Relaxed point defects in AlGa2InAs4 (I-42m)

Each is one defect in a periodic cell, named by the atoms that it adds and removes. Nearby atoms may have rearranged, and its site needn't be the most stable one. Unless it was free, the lattice is the bulk crystal's, which may come from another functional.

One interstitial H atom (Al6As24Ga12HIn6, charge +1), loosely relaxed in r2SCAN:
49
Lattice="2.8875 -8.6626 -5.7821 2.8875 8.6626 -5.7821 8.6626 -2.8875 5.7821" pbc="T T T"
Ga 5.775 -2.858 -8.69
Ga 5.692 2.914 -8.553
Ga 8.69 -0.095 -8.544
As 4.193 -4.212 -7.325
As 7.271 -1.568 -7.202
As 4.216 1.498 -7.208
In 6.049 -5.477 -6.1
Al 8.669 2.883 -5.756
In 5.773 5.776 -5.752
Al 8.703 -2.882 -5.727
In 5.775 0.003 -5.737
In 11.552 -0.006 -5.74
H 5.167 -6.464 -4.562
As 13.081 -4.212 -4.269
As 4.25 -1.52 -4.263
As 7.306 1.512 -4.259
As 4.258 4.26 -4.253
As 7.32 -4.237 -4.218
As 10.042 -1.503 -4.226
As 4.131 -7.427 -4.051
Ga 8.665 -5.82 -2.867
Ga 5.743 -2.882 -2.865
Ga 11.538 -2.893 -2.855
Ga 2.858 -0.011 -2.906
Ga 5.809 2.895 -2.895
Ga 11.543 2.885 -2.87
Ga 8.666 5.77 -2.877
Ga 8.652 0.001 -2.847
As 10.171 -10.161 -1.493
As 7.145 -7.16 -1.461
As 4.402 -4.412 -1.463
As 10.16 -4.422 -1.481
As 1.379 -1.375 -1.488
As 7.123 -1.376 -1.474
As 4.433 1.326 -1.535
As 10.18 1.372 -1.471
As 7.15 4.412 -1.472
Al 11.531 -5.768 0.035
In 8.644 -2.898 0.01
Al 5.774 -0.003 0.035
Al 11.529 0.008 0.041
In 8.683 2.908 0.015
As 10.175 -7.15 1.534
As 7.145 -4.408 1.528
As 4.399 -1.373 1.533
As 10.157 -1.38 1.511
As 7.153 1.384 1.501
Ga 8.64 -0.019 2.869
Al 8.662 -2.88 5.733

One interstitial H atom (Al6As24Ga12HIn6, charge -1), loosely relaxed in r2SCAN:
49
Lattice="2.8875 -8.6626 -5.7821 2.8875 8.6626 -5.7821 8.6626 -2.8875 5.7821" pbc="T T T"
Ga 5.73 -2.832 -8.718
Ga 8.676 -0.013 -8.584
Ga 5.766 2.888 -8.585
As 4.228 -4.223 -7.31
As 7.279 -1.547 -7.252
As 4.226 1.506 -7.244
In 5.64 -5.881 -5.84
Al 8.634 -2.925 -5.757
In 5.762 -0.019 -5.768
Al 8.66 2.872 -5.762
In 11.534 -0.03 -5.745
In 5.756 5.755 -5.745
As 13.193 -4.122 -4.397
As 7.236 -4.316 -4.312
As 4.244 -1.536 -4.278
As 10.013 -1.546 -4.256
As 7.28 1.5 -4.266
As 4.234 4.241 -4.251
As 4.275 -7.282 -4.101
Ga 8.647 -5.778 -2.911
Ga 5.767 -2.916 -2.911
Ga 11.6 -2.921 -2.93
Ga 2.845 -0.029 -2.865
Ga 8.641 -0.029 -2.867
Ga 11.534 2.823 -2.891
Ga 5.757 2.863 -2.867
Ga 8.612 5.754 -2.902
As 10.088 -10.175 -1.536
As 7.167 -7.145 -1.455
As 4.408 -4.399 -1.452
As 10.181 -4.41 -1.517
As 1.373 -1.474 -1.528
As 7.117 -1.399 -1.488
As 4.397 1.337 -1.495
As 10.148 1.345 -1.479
As 7.125 4.384 -1.488
H 1.325 1.336 -1.123
Al 0.31 0.309 -0.25
Al 11.534 -5.785 -0.004
In 8.659 -2.907 -0.003
Al 5.773 0.001 0.007
Al 11.515 -0.022 0.03
In 8.713 2.951 0.043
As 10.189 -7.187 1.513
As 7.141 -4.425 1.519
As 4.376 -1.36 1.513
As 10.139 -1.39 1.526
As 7.151 1.398 1.482
Ga 8.621 -0.009 2.911

One interstitial H atom (Al16As64Ga32HIn16, atomic moments summing to 0.5 μB), relaxed in r2SCAN:
129
Lattice="11.5502 11.5502 0 -11.5502 11.5502 0 0 11.5502 11.5642" pbc="T T T"
In 2.888 8.662 -0.001
In 8.681 8.681 0.001
Al -5.774 11.552 -0.001
In -2.89 14.437 0
In 2.888 14.436 0
In 8.651 14.444 0.004
In 2.894 20.198 0.005
As -1.374 4.411 1.498
As -4.405 7.146 1.502
As 1.37 7.146 1.501
As -7.143 10.178 1.499
As -1.373 10.18 1.497
As 4.405 10.181 1.497
As -4.407 12.922 1.503
As 1.369 12.92 1.5
As 7.145 12.919 1.503
As -7.144 15.958 1.491
As -1.372 15.956 1.497
As 4.405 15.956 1.497
As -4.396 18.706 1.491
As 1.367 18.694 1.504
As -1.33 21.772 1.454
As -10.164 12.935 1.587
Ga 2.892 5.778 2.884
Ga 0.002 8.664 2.888
Ga 5.782 8.665 2.885
Ga 8.681 11.547 2.87
Ga -2.889 11.553 2.89
Ga 2.886 11.552 2.89
Ga -5.774 14.446 2.885
Ga 0 14.439 2.888
Ga 5.775 14.437 2.89
Ga 11.533 14.47 2.925
Ga -2.889 17.334 2.885
Ga 2.884 17.325 2.89
Ga 8.657 17.328 2.894
Ga -0.002 20.235 2.868
Ga 5.777 20.211 2.893
Ga 2.917 23.086 2.93
As -1.517 7.293 4.282
As -4.257 10.033 4.277
As 1.515 10.034 4.276
As -7.279 13.075 4.294
As -1.517 13.068 4.281
As 4.256 13.068 4.283
As -10.025 15.82 4.287
As -4.257 15.814 4.27
As 1.516 15.806 4.277
As 7.289 15.807 4.279
As -7.288 18.845 4.275
As 4.256 18.84 4.283
As -1.514 18.857 4.266
As -4.246 21.587 4.262
As 1.516 21.577 4.285
As -1.523 24.617 4.289
Al -2.891 8.662 5.78
Al 2.891 8.665 5.773
In -5.77 11.547 5.785
In 5.783 11.546 5.768
In 0 11.55 5.783
Al -8.66 14.442 5.788
Al -2.89 14.445 5.773
Al 2.881 14.435 5.784
Al 8.656 14.44 5.786
In -5.773 17.328 5.776
In -0.002 17.335 5.766
In 5.771 17.321 5.784
In 11.546 17.327 5.786
Al -2.886 20.218 5.773
Al 2.887 20.209 5.786
In 0.002 23.101 5.784
As -1.521 10.031 7.282
As -4.262 13.074 7.273
As 1.511 13.067 7.287
As -7.288 15.813 7.284
As -1.52 15.822 7.266
As 4.252 15.805 7.286
As -10.027 18.84 7.273
As -4.256 18.847 7.273
As 1.514 18.84 7.282
As 7.29 18.841 7.28
As -7.284 21.582 7.27
As -1.519 21.584 7.283
As 4.259 21.583 7.284
As -4.263 24.616 7.28
As 1.518 24.62 7.282
As -1.519 27.358 7.285
Ga -5.776 14.44 8.673
Ga -0.018 14.445 8.666
Ga 5.769 14.436 8.675
Ga -8.66 17.326 8.672
Ga -2.886 17.329 8.664
Ga 2.884 17.323 8.676
Ga 8.66 17.324 8.674
Ga -5.775 20.215 8.665
Ga -0.003 20.215 8.672
Ga 5.771 20.21 8.674
Ga 11.541 20.195 8.66
Ga -8.661 23.09 8.669
Ga -2.888 23.101 8.672
Ga 2.89 23.101 8.672
Ga 8.642 23.095 8.659
Ga -0.002 25.99 8.675
As -1.413 12.932 10.035
As -10.169 21.689 10.043
As -4.405 15.961 10.06
As 1.361 15.955 10.065
As -7.139 18.695 10.055
As -1.373 18.696 10.057
As 4.401 18.694 10.059
As -4.406 21.729 10.063
As 1.37 21.731 10.064
As 7.141 21.726 10.064
As -7.145 24.464 10.06
As -1.372 24.471 10.06
As 4.405 24.472 10.059
As -4.407 27.503 10.064
As 1.372 27.506 10.065
As -1.375 30.243 10.059
H 1.196 12.81 10.697
Al 0.074 11.627 11.497
In 2.873 14.423 11.56
Al -5.775 17.328 11.562
Al -0.001 17.332 11.562
Al 5.778 17.331 11.561
In -2.89 20.211 11.561
Al -0.002 23.102 11.562
Al 5.775 23.103 11.561
Al -0.001 28.878 11.562
